Relaxed structures: P63/mmc K3As(10-10) on Fd-3m ZnGa2O4(111)

1 cell of K3As(10-10) on 2 of ZnGa2O4(111), with [1-210] along [1-10]; the film is strained by +2.3% and +0.2% in the plane and −0.8% along its normal. The learned potential PET-MAD placed the film on the substrate, for up to three pairs of terminations. DFT then relaxed up to 6 Å on each side of the interface, with the rest of the substrate held and the rest of the film rigid, and the same atoms of each slab alone.

The interface (10 As, 32 Ga, 30 K, 64 O and 16 Zn atoms), relaxed in r2SCAN+rVV10:
152
Lattice="-2.9424 5.0964 0 -8.8272 -5.0964 0 0 0 57.6" pbc="T T F"
Ga -5.886 3.393 6.824
Zn -5.973 -3.449 7.525
Zn -2.861 1.744 7.559
O -2.982 -0.127 7.669
O -7.248 2.604 7.686
O -4.54 2.577 7.677
O -7.443 -2.467 7.843
O -8.798 -0.116 7.845
O -10.18 -2.481 7.887
O -5.845 0.022 7.993
O -0.044 -0.025 7.977
Ga -8.789 -3.37 8.836
Ga -7.383 -0.867 8.817
Ga -10.254 -0.83 8.834
Ga -4.491 -0.826 9.021
Ga -5.906 1.618 9.021
Ga -4.317 4.302 9.049
O -2.935 -1.694 9.868
O -8.808 -1.688 9.974
O -7.503 -4.332 10.113
O -5.855 -1.556 10.15
O -4.504 0.796 10.128
O -7.217 0.804 10.152
O -1.366 0.766 10.152
O -2.961 3.531 10.154
Zn -5.932 -3.425 10.779
Zn -2.898 1.725 10.815
Ga -8.792 -5.076 11.356
Ga -5.921 -0.02 11.382
Zn -8.835 -1.703 11.903
Zn -2.934 -1.694 11.961
O -8.827 -3.553 12.632
O -10.433 -0.772 12.632
O -7.222 -0.772 12.632
O -4.548 -0.772 12.632
O -1.337 -0.772 12.632
O -5.885 1.544 12.632
O -5.885 -3.398 12.741
O -2.942 1.699 12.741
Ga -7.356 -4.247 13.778
Ga -5.885 -1.699 13.778
Ga -7.356 0.849 13.778
Ga -4.414 0.849 13.778
Ga -1.471 0.849 13.778
Ga -2.942 3.398 13.778
O -5.885 0 14.815
O 0 0 14.815
O -7.222 -2.626 14.924
O -4.548 -2.626 14.924
O -8.827 0.155 14.924
O -2.942 0.155 14.924
O -4.279 2.471 14.924
O -1.606 2.471 14.924
Zn -8.827 -1.699 15.58
Zn -2.942 -1.699 15.58
Ga -5.885 -3.398 16.18
Ga -2.942 1.699 16.18
Zn -5.885 0 16.781
Zn 0 0 16.781
O -7.222 -4.169 17.436
O -5.885 -1.854 17.436
O -7.49 0.927 17.436
O -4.279 0.927 17.436
O -1.605 0.927 17.436
O -2.942 3.243 17.436
O -8.827 -1.699 17.546
O -2.942 -1.699 17.546
Ga -7.356 -2.548 18.583
Ga -4.414 -2.548 18.583
Ga -8.827 0 18.583
Ga -2.942 0 18.583
Ga -4.414 2.548 18.583
Ga -1.471 2.548 18.583
O -5.885 -3.398 19.62
O -2.942 1.699 19.62
O -8.827 -3.243 19.729
O -10.164 -0.927 19.729
O -7.49 -0.927 19.729
O -4.279 -0.927 19.729
O -1.605 -0.927 19.729
O -5.885 1.854 19.729
Zn -8.825 -5.093 20.4
Zn -5.887 -0.001 20.372
Ga -8.837 -1.711 20.99
Ga -5.868 3.4 20.967
Zn -5.919 -3.407 21.529
Zn -2.909 1.717 21.533
O -2.939 -0.14 22.224
O -7.247 2.593 22.233
O -4.529 2.615 22.225
O -10.162 -2.458 22.26
O -7.487 -2.474 22.254
O -8.819 -0.134 22.259
O -8.822 -5.066 22.378
O -5.881 -0.003 22.364
Ga -4.386 -0.871 23.337
Ga -7.378 -0.875 23.371
Ga -10.314 -0.823 23.429
Ga -1.455 -0.822 23.433
Ga -5.859 1.717 23.355
Ga -8.836 -3.402 23.49
O -8.821 -1.676 24.447
O -5.898 3.379 24.359
O -5.88 -1.535 24.534
Zn -8.74 1.686 24.525
Zn -2.95 1.726 24.456
O -2.97 3.552 24.503
O -7.426 -4.28 24.552
O -7.14 0.739 24.582
O -4.548 0.731 24.552
O -1.37 0.788 24.553
Ga -5.822 -0.033 25.787
K -10.417 -0.961 26.524
K -2.304 -0.669 26.592
K -7.967 -2.777 26.77
As -5.683 -0.388 28.036
K -8.383 1.337 29.225
As -11.398 -0.206 29.45
K -5.151 2.807 29.484
K -9.869 -2.786 30.768
K -5.47 -0.398 31.108
K -9.777 0.575 32.636
As -6.851 2.271 32.599
K -3.929 3.961 32.635
As -9.796 -2.824 34.313
K -6.874 -1.133 34.277
K -3.893 0.569 34.276
K -11.272 -0.282 35.94
K -6.856 2.266 35.917
As -5.38 -0.278 37.543
K -8.306 -1.974 37.58
K -2.458 1.413 37.579
K -8.345 1.416 39.221
K -5.364 3.118 39.221
As -11.267 -0.276 39.257
K -9.8 -2.83 40.884
K -5.385 -0.282 40.861
K -9.777 0.575 42.524
As -6.851 2.271 42.487
K -3.929 3.961 42.523
As -9.796 -2.824 44.201
K -6.874 -1.133 44.165
K -3.893 0.569 44.165
K -11.274 -0.277 45.749
K -6.86 2.264 45.858
K -8.302 -1.958 47.419
K -2.468 1.419 47.423
As -5.381 -0.28 47.552
As -11.278 -0.261 49.009
K -8.423 1.374 49.185
K -5.305 3.18 49.177
K -9.794 -2.809 50.783

The strained slab of P63/mmc K3As(10-10) alone (10 As and 30 K atoms), relaxed in r2SCAN+rVV10:
40
Lattice="-2.9424 5.0964 0 -8.8272 -5.0964 0 0 0 38.4" pbc="T T F"
K -6.765 2.283 6.818
K -8.154 -1.919 8.421
K -2.443 1.368 8.414
As -5.303 -0.264 8.591
As -11.174 -0.281 10.048
K -8.262 1.411 10.18
K -5.266 3.132 10.18
K -9.714 -2.838 11.741
K -5.303 -0.288 11.85
K -9.69 0.57 13.435
As -6.764 2.266 13.398
K -3.841 3.957 13.434
As -9.708 -2.828 15.112
K -6.787 -1.137 15.076
K -3.805 0.565 15.076
K -11.184 -0.286 16.739
K -6.769 2.261 16.716
As -5.293 -0.282 18.342
K -8.219 -1.978 18.379
K -2.37 1.409 18.378
K -8.258 1.411 20.02
K -5.277 3.113 20.02
As -11.18 -0.28 20.056
K -9.713 -2.834 21.683
K -5.297 -0.287 21.66
K -9.69 0.57 23.323
As -6.764 2.266 23.286
K -3.841 3.957 23.322
As -9.708 -2.828 25
K -6.787 -1.137 24.964
K -3.805 0.565 24.964
K -11.186 -0.282 26.548
K -6.772 2.259 26.657
K -8.214 -1.962 28.218
K -2.381 1.414 28.222
As -5.294 -0.285 28.351
As -11.191 -0.266 29.808
K -8.335 1.37 29.984
K -5.218 3.176 29.976
K -9.706 -2.813 31.582
